Relaxed surfaces of Tc2Ti15Pb2Ca13O48 (P1)

Miller indices refer to the conventional cell with roughly a = 10.8 Å, b = 11.0 Å, c = 9.4 Å, alpha = 90.0°, beta = 125.2°, gamma = 90.0°. A slab's termination, or an adsorbate's site, needn't be the most stable one. Unless it was free, the lattice is the bulk crystal's, which may come from another functional.

A (001) slab (26 Ca, 96 O, 4 Pb, 4 Tc and 30 Ti atoms, net moment 2.5 μB), relaxed in r2SCAN with the first 64 atoms held:
160
Lattice="10.8049 0 0 0.0125 10.9357 0 0 0 30.4638" pbc="T T F"
O 1.217 6.991 12.794
O 6.526 1.536 13.003
O 1.169 1.561 12.98
O 6.885 4.242 12.983
O 1.526 4.277 12.984
O 1.49 9.747 12.973
O 6.875 9.712 13.034
O 6.721 6.92 13.087
Ti 2.724 2.743 13.3
Ti 8.138 2.778 13.332
Ti 5.419 5.478 13.318
Ti 0.098 5.591 13.306
Ti 5.415 0.057 13.351
Ti 2.625 8.2 13.417
Ti 8.227 8.245 13.44
Ti 0.056 10.932 13.379
O 9.568 9.529 13.5
O 3.836 1.162 13.608
O 9.238 1.219 13.594
O 4.246 3.897 13.57
O 9.516 4.066 13.562
O 3.843 6.644 13.575
O 4.074 9.417 13.653
O 9.491 6.829 13.966
O 0.417 0.099 15.23
O 5.783 0.111 15.23
Pb 0.021 2.61 15.224
Ca 5.342 2.593 15.246
O 2.435 2.836 15.239
O 7.69 2.829 15.25
Ca 2.908 5.235 15.243
Ca 8.076 5.267 15.193
O 0.612 5.506 15.178
O 2.001 8.144 15.234
Ca 8.146 10.815 15.222
O 5.737 5.422 15.254
Pb 5.42 8.111 15.259
O 7.786 8.448 15.254
Ca 2.752 10.754 15.286
Tc 10.781 7.405 15.837
O 9.089 6.581 16.819
O 9.906 9.145 16.814
O 9.215 1.065 16.913
O 3.845 1.167 16.852
O 4.263 3.876 16.935
O 9.6 3.929 16.923
O 3.799 6.604 16.901
O 4.216 9.395 16.897
Ti 0.014 0.018 17.219
Ti 5.399 0.096 17.215
Ti 2.757 2.757 17.201
Ti 8.08 2.774 17.185
Ti 5.399 5.55 17.216
Tc 10.809 5.487 17.16
Ti 8.19 8.294 17.217
Ti 2.711 8.273 17.291
O 7.017 9.817 17.447
O 1.142 1.541 17.5
O 6.518 1.617 17.455
O 1.568 4.293 17.486
O 6.941 4.304 17.51
O 6.544 7.05 17.458
O 1.647 9.823 17.515
O 1.126 7.151 17.603
O 5.789 6.289 7.669
Tc 5.407 7.858 8.756
O 4.148 9.36 8.851
O 3.721 6.755 8.977
O 9.298 1.264 9.172
O 4.1 3.982 9.224
O 9.365 6.718 9.165
O 3.888 1.191 9.306
O 9.565 3.986 9.333
Tc 5.366 5.49 9.324
O 9.592 9.489 9.32
O 6.682 9.378 9.376
Ti 5.285 0.083 9.597
Ti 10.713 0.169 9.614
Ti 2.751 2.825 9.612
Ti 8.232 2.8 9.584
Ti 8.347 8.233 9.593
Ti 2.66 8.284 9.626
O 6.822 4.113 9.718
Ti 10.732 5.567 9.666
O 6.626 1.303 9.842
O 1.223 1.513 9.765
O 1.428 4.225 9.845
O 1.211 6.971 9.829
O 1.46 9.721 9.786
O 6.759 6.906 9.864
Ca 5.489 2.976 11.32
Ca 7.938 5.565 11.292
Ca 2.708 5.661 11.309
O 10.38 0.054 11.385
Ca 2.609 0.202 11.352
Ca 8.047 0.19 11.436
O 8.502 2.635 11.396
O 3.141 2.662 11.396
Ca 0.075 2.941 11.354
O 5.015 5.427 11.437
O 10.285 5.479 11.43
O 8.558 8.125 11.419
O 3.148 8.186 11.357
Ca 0.088 8.484 11.356
O 4.963 10.68 11.367
Ca 5.478 8.272 11.665
Ca 2.6 5.704 19.028
O 8.512 8.166 19.039
Ca 8.086 0.219 19.083
Ca 2.685 0.258 19.123
O 3.127 2.632 19.107
O 8.432 2.635 19.108
Ca 0.04 2.941 19.066
Ca 5.421 2.898 19.065
O 4.931 5.313 19.117
O 10.424 5.415 19.08
Ca 8.097 5.727 19.064
O 3.149 8.066 19.128
Ca 5.498 8.538 19.093
O 10.396 10.803 19.065
O 5.078 10.925 19.091
Ca 0.033 8.465 19.212
O 6.495 7.042 20.63
O 1.1 1.638 20.715
O 1.601 4.385 20.693
O 1.603 9.85 20.745
Ti 5.344 5.512 20.849
O 7.011 9.844 20.76
O 6.458 1.75 20.852
Ti 10.808 5.474 20.943
O 1.132 7.079 20.886
Ti 8.137 2.698 21.032
O 6.964 4.467 20.986
Ti 2.713 2.705 21.114
O 9.707 3.849 21.145
O 9.177 6.565 21.127
Ti 8 8.117 21.139
Ti 0.034 10.894 21.073
Ti 2.833 8.189 21.179
Ti 5.411 10.899 21.155
O 3.785 1.138 21.334
O 9.157 1.107 21.252
O 9.744 9.31 21.284
O 4.266 9.425 21.269
O 4.307 3.957 21.445
O 3.841 6.567 21.415
Ca 10.801 2.512 22.676
Ca 2.463 5.211 22.663
Ca 8.474 5.18 22.721
Ca 8.103 10.572 22.725
Ca 2.591 10.722 22.74
O 0.319 0.196 22.9
O 5.882 0.223 22.935
O 2.216 2.907 22.884
O 0.126 5.43 22.905
O 7.924 8.23 22.901
O 2.321 8.422 22.939
Pb 5.697 2.512 23
O 8.026 2.912 22.986
Pb 0.033 7.982 22.961

A (001) slab (26 Ca, 96 O, 4 Pb, 4 Tc and 30 Ti atoms, net moment 4.3 μB), relaxed in r2SCAN with the first 63 atoms held:
160
Lattice="10.8049 0 0 0.0125 10.9357 0 0 0 29.1442" pbc="T T F"
O 1.217 6.991 12.794
O 6.526 1.536 13.003
O 1.169 1.561 12.98
O 6.885 4.242 12.983
O 1.526 4.277 12.984
O 1.49 9.747 12.973
O 6.875 9.712 13.034
O 6.721 6.92 13.087
Ti 2.724 2.743 13.3
Ti 8.138 2.778 13.332
Ti 5.419 5.478 13.318
Ti 0.098 5.591 13.306
Ti 5.415 0.057 13.351
Ti 2.625 8.2 13.417
Ti 8.227 8.245 13.44
Ti 0.056 10.932 13.379
O 9.568 9.529 13.5
O 3.836 1.162 13.608
O 9.238 1.219 13.594
O 4.246 3.897 13.57
O 9.516 4.066 13.562
O 3.843 6.644 13.575
O 4.074 9.417 13.653
O 9.491 6.829 13.966
O 0.417 0.099 15.23
O 5.783 0.111 15.23
Pb 0.021 2.61 15.224
Ca 5.342 2.593 15.246
O 2.435 2.836 15.239
O 7.69 2.829 15.25
Ca 2.908 5.235 15.243
Ca 8.076 5.267 15.193
O 0.612 5.506 15.178
O 2.001 8.144 15.234
Ca 8.146 10.815 15.222
O 5.737 5.422 15.254
Pb 5.42 8.111 15.259
O 7.786 8.448 15.254
Ca 2.752 10.754 15.286
Tc 10.781 7.405 15.837
O 9.089 6.581 16.819
O 9.906 9.145 16.814
O 9.215 1.065 16.913
O 3.845 1.167 16.852
O 4.263 3.876 16.935
O 9.6 3.929 16.923
O 3.799 6.604 16.901
O 4.216 9.395 16.897
Ti 0.014 0.018 17.219
Ti 5.399 0.096 17.215
Ti 2.757 2.757 17.201
Ti 8.08 2.774 17.185
Ti 5.399 5.55 17.216
Tc 10.809 5.487 17.16
Ti 8.19 8.294 17.217
Ti 2.711 8.273 17.291
O 7.017 9.817 17.447
O 1.142 1.541 17.5
O 6.518 1.617 17.455
O 1.568 4.293 17.486
O 6.941 4.304 17.51
O 6.544 7.05 17.458
O 1.647 9.823 17.515
Pb 5.629 2.433 7.429
O 5.826 5.701 7.497
Pb 0.173 7.916 7.454
O 0.316 0.206 7.62
O 2.258 2.789 7.631
O 7.861 2.904 7.583
O 0.355 5.513 7.588
O 2.333 8.47 7.565
O 5.883 0.196 7.654
Ca 2.56 10.747 7.725
Ca 0.019 2.495 7.818
Ca 2.603 5.065 7.764
Ca 8.062 5.196 7.81
O 7.329 8.239 7.823
Ca 8.057 10.54 7.844
Tc 5.531 7.515 8.303
O 4.312 3.826 9.129
O 3.734 6.576 9.057
O 9.166 1.108 9.228
O 9.137 6.567 9.242
O 4.528 9.179 9.155
O 9.7 9.275 9.155
O 3.747 1.016 9.251
O 9.711 3.869 9.276
Ti 2.751 2.608 9.429
Ti 0.009 0.027 9.484
Ti 8.086 2.659 9.518
Ti 10.81 5.411 9.475
Tc 5.4 5.453 9.489
Ti 2.672 8.218 9.47
Ti 5.466 10.843 9.496
O 1.068 7.167 9.648
Ti 8.212 8.167 9.617
O 6.472 1.693 9.75
O 1.076 1.649 9.796
O 1.592 4.396 9.783
O 7.036 4.381 9.784
O 1.656 9.877 9.754
O 7.094 9.903 9.887
O 6.485 7.147 10.049
O 3.098 8.116 11.33
O 3.115 2.635 11.397
O 8.5 2.639 11.416
O 4.973 5.341 11.416
O 10.396 5.432 11.425
Ca 2.679 5.675 11.444
Ca 0.096 8.48 11.412
O 4.992 10.813 11.414
O 10.436 10.848 11.37
Ca 2.678 0.217 11.479
Ca 5.425 2.933 11.455
Ca 0.056 2.988 11.452
Ca 8.092 5.612 11.466
O 8.595 8.037 11.468
Ca 8.133 0.192 11.57
Ca 5.396 8.448 11.619
O 1.131 7.152 17.626
O 3.147 2.615 19.114
O 8.524 2.64 19.105
O 4.976 5.429 19.12
O 10.355 5.397 19.106
O 3.175 8.111 19.134
O 8.55 8.166 19.099
O 10.379 10.795 19.107
O 5.001 10.871 19.099
Ca 8.017 0.225 19.234
Ca 0.096 2.924 19.223
Ca 5.501 2.984 19.207
Ca 2.614 5.655 19.228
Ca 8.011 5.675 19.203
Ca 5.53 8.418 19.231
Ca 2.615 0.193 19.264
Ca 0.096 8.395 19.346
O 1.203 1.418 20.726
O 6.61 1.454 20.737
O 1.491 4.149 20.711
O 6.896 4.189 20.731
O 6.634 6.922 20.727
O 6.904 9.655 20.736
O 1.245 6.878 20.756
O 1.512 9.619 20.776
Ti 5.313 0.128 20.918
Ti 10.696 0.107 20.921
Ti 2.817 2.838 20.909
Ti 8.205 2.854 20.903
Ti 5.319 5.59 20.922
Ti 10.709 5.566 20.895
Ti 8.211 8.317 20.926
Ti 2.839 8.303 20.953
O 9.286 1.183 21.243
O 4.222 3.926 21.233
O 9.304 6.677 21.229
O 3.886 1.177 21.281
O 9.623 3.919 21.256
O 3.914 6.661 21.314
O 4.243 9.393 21.256
O 9.624 9.389 21.29

A (11-1) slab (26 Ca, 96 O, 4 Pb, 4 Tc and 30 Ti atoms, net moment 4 μB), relaxed in r2SCAN with the first 61 atoms held:
160
Lattice="9.3801 0 0 -3.1663 14.0711 0 0 0 28.7438" pbc="T T F"
O -0.615 4.264 11.863
O 4.054 4.549 11.877
O 2.437 11.205 11.898
O -2.119 11.666 11.962
O 0.365 13.153 12.155
O 6.483 5.842 12.252
Ca -0.004 2.017 12.391
Ca 1.538 5.464 12.441
Ca 3.186 9.03 12.473
Ca 4.765 12.486 12.529
O -1.819 8.944 12.739
O 4.282 1.868 12.905
O 1.96 3.146 13.273
O -0.421 6.591 13.258
O 5.143 10.219 13.278
O 2.804 13.52 13.286
Tc 6.252 1.48 13.42
Ti 7.84 4.985 13.403
Ti 0.025 8.436 13.396
Ti 1.638 11.944 13.448
O 6.753 3.4 13.525
O 4.236 6.895 13.504
O 0.451 10.439 13.522
O -2.054 13.97 13.523
O 8.071 1.04 14.059
O 1.734 8.082 14.057
Pb 4.656 4.408 14.369
Ca 6.2 7.918 14.374
Pb -1.584 11.41 14.358
Ca 3.013 0.874 14.563
O -0.263 4.198 14.631
O 2.86 11.217 14.691
O 2.158 5.444 14.752
O 5.27 12.451 14.959
O 0.69 12.824 15.013
Ti -0.008 0.088 15.141
Ti 1.526 3.609 15.14
O 6.962 5.829 15.075
Ti 3.131 7.096 15.199
Ti 4.693 10.519 15.242
O 5.616 1.487 15.31
O -0.712 8.472 15.283
O 3.971 8.808 15.313
O 0.872 1.831 15.503
O 6.43 9.933 15.648
O 3.278 2.985 15.769
Ca 3.132 13.37 15.846
Ca 7.804 2.719 15.908
Ca 0.047 6.272 15.86
Ca 1.483 9.708 15.866
O 4.428 6.155 16.202
O -1.774 13.341 16.248
O 8.253 0.416 16.699
O 1.97 7.426 16.672
O -0.435 10.863 16.727
O 5.869 3.841 16.776
Ti 0.024 12.707 16.833
Ti 4.696 2.173 16.903
Ti 6.287 5.708 16.889
Ti -1.578 9.136 16.883
O 1.135 4.155 16.979
O 6.962 6.022 7.087
Ca -0.262 6.262 7.691
O -1.083 11.31 7.712
Ca 3.314 13.41 7.675
O 6.42 8.991 7.833
O 1.06 13.986 7.825
O 2.908 2.35 8.06
O 5.115 3.706 8.177
O 0.678 4.338 8.232
Ti 6.193 5.204 8.399
O 2.425 6.993 8.437
Ti -1.431 9.553 8.388
O 3.933 11.425 8.374
Ti 4.554 1.899 8.522
Ti 0.068 12.569 8.498
O 5.48 13.99 8.478
O 6.455 1.37 8.598
Ca 2.926 4.679 8.724
O -0.099 8.293 8.68
Ca 4.526 8.307 8.932
Ca 1.231 1.263 8.998
Ca 6.167 11.969 9.157
O 1.216 11.573 9.394
O 7.594 4.897 9.513
O 5.076 6.12 9.599
O -1.141 13.182 9.691
Ti 7.719 0.788 9.836
Ti 1.575 7.682 9.843
O -0.496 2.351 9.934
Ti 0.058 4.187 9.907
O 2.704 9.339 9.934
Ti 3.118 11.19 9.965
O -1.89 9.884 10.127
O 0.468 6.166 10.213
O 4.418 1.984 10.369
O 3.26 13.316 10.356
O 1.858 3.828 10.595
O 4.907 10.921 10.743
Ca -1.446 7.199 11.014
Ca 6.279 3.704 11.106
O 5.996 13.9 11.122
O 2.899 6.973 11.179
O 5.372 8.25 11.245
Ca 0.046 10.726 11.208
O 1.956 1.29 11.294
O 6.942 1.57 11.488
Tc 5.184 0.419 11.635
O 0.56 8.518 11.583
Ti 3.001 2.736 11.709
Ti 4.607 6.362 11.665
Ti 6.209 9.853 11.71
Ti -1.62 13.482 11.707
O 3.587 0.618 17.105
O 4.359 10.763 17.137
O 6.473 7.788 17.287
O 1.847 12.41 17.471
Ca 1.554 1.845 17.634
O 8.025 5.47 17.562
Ca 6.063 12.311 17.625
Ca 3.045 5.14 17.754
O -0.286 8.387 17.995
O 6.042 1.461 18.084
O 1.913 9.836 18.243
O 8.522 2.705 18.3
O 6.901 10.298 18.417
O 3.701 2.915 18.46
Tc 5.218 9.153 18.491
Ti 1.596 7.966 18.588
Ti 3.035 11.268 18.647
Ti 7.809 0.908 18.669
O 3.571 7.799 18.718
Ti 0.005 4.33 18.821
O 4.18 13.035 18.814
O 0.406 0.325 18.925
O 5.448 5.612 18.863
O -0.541 12.646 18.856
O 1.155 6.069 18.967
Ca 1.582 13.947 19.221
Ca -1.446 6.972 19.33
Ca 6.308 3.508 19.626
O 1.473 3.567 19.833
Ca 0.244 10.457 19.783
O 4.477 10.512 19.766
Ti 4.696 6.941 19.9
Ti -1.589 13.578 19.977
O 8.254 4.824 20.099
O 6.138 8.148 20.113
O 2.101 11.883 20.12
Ti 3.106 2.711 20.203
O 1.063 8.283 20.322
O 2.863 0.847 20.438
O 7.289 1.059 20.378
Tc 6.499 10.227 20.405
O -2.698 12.346 20.73
O 4.485 3.293 21.025
O 3.586 6.382 21.148
Pb 4.331 12.859 21.11
Pb 1.418 6.265 21.323
O -1.413 9.994 21.346

A (11-1) slab (26 Ca, 96 O, 4 Pb, 4 Tc and 30 Ti atoms, net moment 4 μB), relaxed in r2SCAN with the first 61 atoms held:
160
Lattice="9.3801 0 0 -3.1663 14.0711 0 0 0 28.7438" pbc="T T F"
O -0.615 4.264 11.863
O 4.054 4.549 11.877
O 2.437 11.205 11.898
O -2.119 11.666 11.962
O 0.365 13.153 12.155
O 6.483 5.842 12.252
Ca -0.004 2.017 12.391
Ca 1.538 5.464 12.441
Ca 3.186 9.03 12.473
Ca 4.765 12.486 12.529
O -1.819 8.944 12.739
O 4.282 1.868 12.905
O 1.96 3.146 13.273
O -0.421 6.591 13.258
O 5.143 10.219 13.278
O 2.804 13.52 13.286
Tc 6.252 1.48 13.42
Ti 7.84 4.985 13.403
Ti 0.025 8.436 13.396
Ti 1.638 11.944 13.448
O 6.753 3.4 13.525
O 4.236 6.895 13.504
O 0.451 10.439 13.522
O -2.054 13.97 13.523
O 8.071 1.04 14.059
O 1.734 8.082 14.057
Pb 4.656 4.408 14.369
Ca 6.2 7.918 14.374
Pb -1.584 11.41 14.358
Ca 3.013 0.874 14.563
O -0.263 4.198 14.631
O 2.86 11.217 14.691
O 2.158 5.444 14.752
O 5.27 12.451 14.959
O 0.69 12.824 15.013
Ti -0.008 0.088 15.141
Ti 1.526 3.609 15.14
O 6.962 5.829 15.075
Ti 3.131 7.096 15.199
Ti 4.693 10.519 15.242
O 5.616 1.487 15.31
O -0.712 8.472 15.283
O 3.971 8.808 15.313
O 0.872 1.831 15.503
O 6.43 9.933 15.648
O 3.278 2.985 15.769
Ca 3.132 13.37 15.846
Ca 7.804 2.719 15.908
Ca 0.047 6.272 15.86
Ca 1.483 9.708 15.866
O 4.428 6.155 16.202
O -1.774 13.341 16.248
O 8.253 0.416 16.699
O 1.97 7.426 16.672
O -0.435 10.863 16.727
O 5.869 3.841 16.776
Ti 0.024 12.707 16.833
Ti 4.696 2.173 16.903
Ti 6.287 5.708 16.889
Ti -1.578 9.136 16.883
O 1.135 4.155 16.979
O 6.962 6.022 7.087
Ca -0.262 6.262 7.691
O -1.083 11.31 7.712
Ca 3.314 13.41 7.675
O 6.42 8.991 7.833
O 1.06 13.986 7.825
O 2.909 2.35 8.06
O 5.115 3.706 8.177
O 0.678 4.338 8.232
Ti 6.193 5.204 8.399
O 2.425 6.994 8.437
Ti -1.431 9.553 8.388
O 3.933 11.425 8.374
Ti 4.554 1.899 8.522
Ti 0.068 12.569 8.498
O 5.48 13.99 8.478
O 6.455 1.37 8.598
Ca 2.927 4.679 8.724
O -0.099 8.293 8.68
Ca 4.526 8.307 8.932
Ca 1.231 1.263 8.997
Ca 6.167 11.968 9.156
O 1.216 11.573 9.395
O 7.594 4.897 9.513
O 5.076 6.12 9.599
O -1.141 13.182 9.691
Ti 7.719 0.788 9.836
Ti 1.575 7.682 9.843
O -0.496 2.351 9.934
Ti 0.058 4.187 9.907
O 2.705 9.339 9.934
Ti 3.118 11.19 9.964
O -1.89 9.885 10.127
O 0.468 6.166 10.213
O 4.418 1.984 10.369
O 3.26 13.317 10.356
O 1.858 3.828 10.595
O 4.907 10.922 10.743
Ca -1.446 7.199 11.014
Ca 6.279 3.704 11.106
O 5.996 13.9 11.122
O 2.9 6.973 11.178
O 5.372 8.25 11.245
Ca 0.047 10.726 11.209
O 1.955 1.29 11.294
O 6.942 1.57 11.488
Tc 5.184 0.419 11.635
O 0.56 8.518 11.583
Ti 3.001 2.736 11.709
Ti 4.607 6.362 11.665
Ti 6.209 9.852 11.71
Ti -1.62 13.482 11.706
O 3.574 0.623 17.109
O 4.381 10.79 17.135
O 6.529 7.731 17.305
O 1.829 12.418 17.475
Ca 1.532 1.832 17.646
O 8.041 5.437 17.559
Ca 6.059 12.332 17.602
Ca 3.036 5.137 17.764
O -0.278 8.429 18.033
O 6.046 1.449 18.052
O 1.951 9.851 18.203
O 8.527 2.681 18.319
O 3.717 2.901 18.481
Tc 5.277 9.141 18.468
O 6.944 10.365 18.48
Ti 1.635 7.976 18.59
Ti 3.086 11.257 18.639
Ti 7.788 0.901 18.669
O 3.598 7.813 18.677
Ti -0.015 4.336 18.816
O 4.192 13.034 18.794
O 5.474 5.621 18.87
O -0.564 12.659 18.868
O 0.389 0.297 18.979
O 1.134 6.088 18.976
Ca 1.561 13.968 19.201
Ca -1.448 6.971 19.317
Ca 6.278 3.509 19.64
Ca 0.268 10.466 19.673
O 1.474 3.569 19.819
O 4.444 10.5 19.792
Ti 4.716 6.97 19.871
Ti -1.602 13.546 20.015
O 8.238 4.812 20.099
O 2.13 11.934 20.121
Ti 3.086 2.703 20.211
O 6.154 8.17 20.179
O 1.187 8.331 20.324
O 7.175 1.034 20.363
Tc 6.49 10.235 20.366
O 2.824 0.828 20.457
O -2.698 12.228 20.75
O 4.452 3.29 21.05
O 3.593 6.395 21.104
Pb 4.176 12.856 21.099
O -1.327 9.872 21.155
Pb 1.436 6.316 21.324

A (010) slab (13 Ca, 48 O, 2 Pb, 2 Tc and 15 Ti atoms, net moment 2 μB), relaxed in r2SCAN with the first 32 atoms held:
80
Lattice="9.3801 0 0 3.1566 8.8326 0 0 0 25.7719" pbc="T T F"
Pb 4.665 3.312 11.34
O 9.127 3.648 11.339
Ca 10.999 7.676 11.323
O 6.042 8.06 11.351
Ti 4.668 0.026 11.511
Ti 7.85 2.198 11.5
Ti 10.916 4.414 11.476
Ti 4.706 6.688 11.482
O 6.493 0.764 11.558
O 3.287 5.295 11.565
Ca 1.548 1.149 11.732
Ca 7.814 5.571 11.685
O 10.262 5.815 12.629
O 3.623 7.767 12.602
O 6.762 3.291 12.655
O 4.064 1.286 12.798
O 8.774 1.455 13.029
O 1.97 3.255 13.01
O 5.626 5.882 13.018
O 8.263 7.635 12.976
Ca 6.228 1.05 13.996
Ca 3.022 5.687 13.964
O 1.838 0.744 14.145
O 4.291 3.773 14.236
Tc 6.262 4.417 14.212
O 8.081 5.191 14.153
Ti 9.382 6.631 14.211
O 10.782 8.006 14.151
Ti 0.044 0.027 14.275
Ti 3.058 2.274 14.324
Ca 9.386 3.28 14.443
Ca 6.308 7.675 14.381
O 2.071 3.525 7.827
O 5.372 5.817 7.833
O 8.49 1.411 7.864
O 8.359 7.947 7.855
O 1.799 0.771 8.487
O 8.047 5.206 8.518
Ca 3.15 5.505 8.63
Ca 6.262 1.086 8.675
O 4.67 3.304 8.656
Ti 9.322 0.196 8.801
Ti 2.933 2.329 8.752
Ti 6.212 4.614 8.78
Ti 9.229 6.758 8.799
O 10.946 7.76 8.754
Ca 9.331 3.372 8.925
Ca 6.239 7.77 8.919
O 3.966 7.321 9.848
O 4.262 0.939 9.915
O 7.082 2.897 9.87
O 10.538 5.348 9.862
O 9.021 0.975 10.432
O 2.252 2.882 10.377
O 5.901 5.439 10.388
O 8.604 7.317 10.413
O 10.604 5.373 15.3
O 3.968 7.323 15.281
O 7.084 2.858 15.458
O 4.447 1.56 15.561
O 8.637 7.374 15.765
O 8.858 0.816 15.851
O 1.857 2.804 15.858
O 6.045 5.612 15.899
Tc 5.23 3.724 16.156
Ti 1.937 4.465 16.74
O 3.726 5.032 16.926
Ti 4.667 6.81 16.877
O 6.201 8.026 16.905
Pb 10.834 7.851 16.972
Ca 8.012 5.523 17.075
Ti 4.333 0.583 17.157
Ti 7.267 2.257 17.345
Ca 1.185 1.13 17.552
O 6.187 0.711 17.681
O 6.451 3.833 17.796
O 10.09 4.909 17.864
O 3.73 7.752 18.007
O 3.396 1.627 18.1
O 8.756 2.251 18.184

A (01-1) slab (26 Ca, 96 O, 4 Pb, 4 Tc and 30 Ti atoms, net moment 4 μB), relaxed in r2SCAN with the first 54 atoms held:
160
Lattice="10.8049 0 0 5.4146 13.368 0 0 0 27.3535" pbc="T T F"
O 4.965 0.946 11.354
Ca 13.713 7.578 11.406
O 6.526 3.264 11.692
O 11.974 3.271 11.659
O 9.089 9.585 11.924
O 14.604 9.65 11.978
O 6.544 10.336 12.179
O 11.931 10.501 12.239
O 3.836 3.304 12.402
O 9.238 3.343 12.358
Ca 5.487 12.434 12.66
Ti 5.415 2.252 12.825
O 2.435 5.611 12.778
O 7.69 5.611 12.791
Tc 10.809 8.884 12.831
Ti 5.399 8.968 12.84
O 8.542 12.159 12.838
Ca 10.852 12.49 12.843
Ti 10.848 2.218 12.884
Ca 5.342 5.416 12.923
Pb 10.825 5.417 12.895
O 13.976 12.11 12.953
O 1.478 1.014 13.23
O 6.862 1.021 13.301
O 9.6 7.472 13.531
O 4.263 7.436 13.571
O 9.556 1.138 13.787
O 6.941 8.116 13.796
O 12.373 8.093 13.783
O 4.062 1.134 13.977
O 5.783 3.373 14.333
O 11.222 3.364 14.34
Ca 13.446 10.124 14.3
Ca 8.08 10.165 14.251
Ti 2.757 6.671 14.43
Ti 8.08 6.676 14.407
O 10.394 9.946 14.446
Ti 2.612 0.002 14.481
Ti 8.215 0.052 14.475
Ca 2.74 3.166 14.547
Ca 8.134 3.179 14.46
O 4.952 9.942 14.453
O 6.619 12.022 14.665
O 12.123 12.132 14.945
O 3.845 5.169 15.056
O 9.215 5.12 15.165
O 6.518 5.884 15.292
O 11.947 5.847 15.373
O 9.245 12.186 15.503
O 14.893 12.562 15.718
O 7.774 1.259 15.844
Ca 5.45 7.966 15.838
Ca 10.858 7.928 15.866
Ti 5.5 11.169 15.887
O 7.761 3.24 7.079
O 2.678 3.365 7.135
O 8.517 9.871 7.057
O 13.934 9.982 7.379
Ca 7.824 5.289 7.97
Ca 2.91 5.425 8.078
O 12.148 7.373 8.086
Ca 8.491 11.901 8.1
O 6.106 12.309 8.229
O 11.099 12.325 8.156
Ti 7.994 2.092 8.343
O 5.176 5.401 8.296
O 10.069 5.543 8.305
Ca 13.284 11.957 8.333
Ti 2.623 2.145 8.357
Ti 8.264 8.875 8.423
O 9.145 0.601 8.526
O 6.945 7.54 8.53
Ti 13.299 8.772 8.462
O 3.688 0.66 8.796
O 0.929 1.68 8.92
Pb 5.385 10.26 8.979
O 6.421 1.535 9.075
O 3.858 7.727 9.162
Ti 10.912 6.657 9.376
O 9.763 8.314 9.379
Ti 10.781 0.081 9.459
Ti 5.505 6.678 9.564
O 7.691 10.165 9.587
Ti 10.814 13.277 9.601
O 8.49 3.219 9.722
Ca 5.409 3.547 9.738
O 3.144 3.192 9.778
Ca 10.748 3.613 9.751
O 12.69 9.919 9.794
O 12.313 5.42 10.01
O 6.915 5.458 10.182
O 15.014 11.821 10.222
O 9.816 11.645 10.411
O 12.47 12.619 10.576
Tc 10.777 9.68 10.685
O 6.995 12.637 10.676
O 4.208 5.51 10.788
O 9.534 5.646 10.798
O 11.45 7.77 11.138
O 10.384 1.022 11.21
Ca 2.705 1.229 11.285
Ca 8.09 1.271 11.327
Ti 2.726 4.458 11.288
Ti 8.138 4.523 11.291
O 5.749 7.739 11.277
Ti 8.063 11.245 11.284
Ca 8.061 7.598 11.423
Ti 13.551 11.205 11.362
Ti 5.377 4.43 15.916
Ti 10.824 11.011 15.903
O 1.869 0.876 16.016
Pb 5.418 1.028 15.964
Ti 10.844 4.363 15.975
O 3.16 7.61 16.04
O 8.539 7.615 16.081
O 6.954 9.924 16.351
O 12.337 9.909 16.359
O 4.158 2.994 16.566
O 9.879 2.694 16.758
O 6.922 3.61 16.805
O 1.592 3.739 16.917
Tc 10.783 0.722 17.017
O 9.716 9.958 17.086
O 4.226 10.055 17.114
Ca 8.015 5.652 17.299
Ca 2.691 5.748 17.388
Ca 13.463 11.919 17.428
O 5.94 12.137 17.528
Ca 8.18 12.126 17.487
O 10.286 5.448 17.604
O 5.04 5.454 17.586
Ti 8.162 8.948 17.641
O 11.143 12.188 17.628
Ti 8.083 2.335 17.701
Ti 13.542 8.936 17.738
Ti 2.771 2.439 17.824
O 12.036 7.62 17.942
O 6.677 7.694 18.032
O 9.049 0.568 18.206
O 3.687 0.737 18.317
O 1.006 1.735 18.522
O 6.528 1.533 18.688
O 3.776 7.696 18.798
Ti 5.319 0.097 18.921
O 8.442 3.562 18.908
Ti 5.35 6.754 18.892
Ti 10.708 6.759 18.856
O 9.329 7.981 18.9
O 12.981 10.146 18.916
O 7.802 10.297 18.879
O 3.278 3.493 19.08
Ca 10.729 3.733 19.149
Ca 5.587 3.681 19.151
Ca 10.725 10.309 19.206
Pb 5.605 10.482 19.247
Tc 10.55 0.553 19.431
O 5.854 5.667 20.129
O 11.208 5.693 20.115
O 10.591 12.354 20.222
O 5.572 12.681 20.538
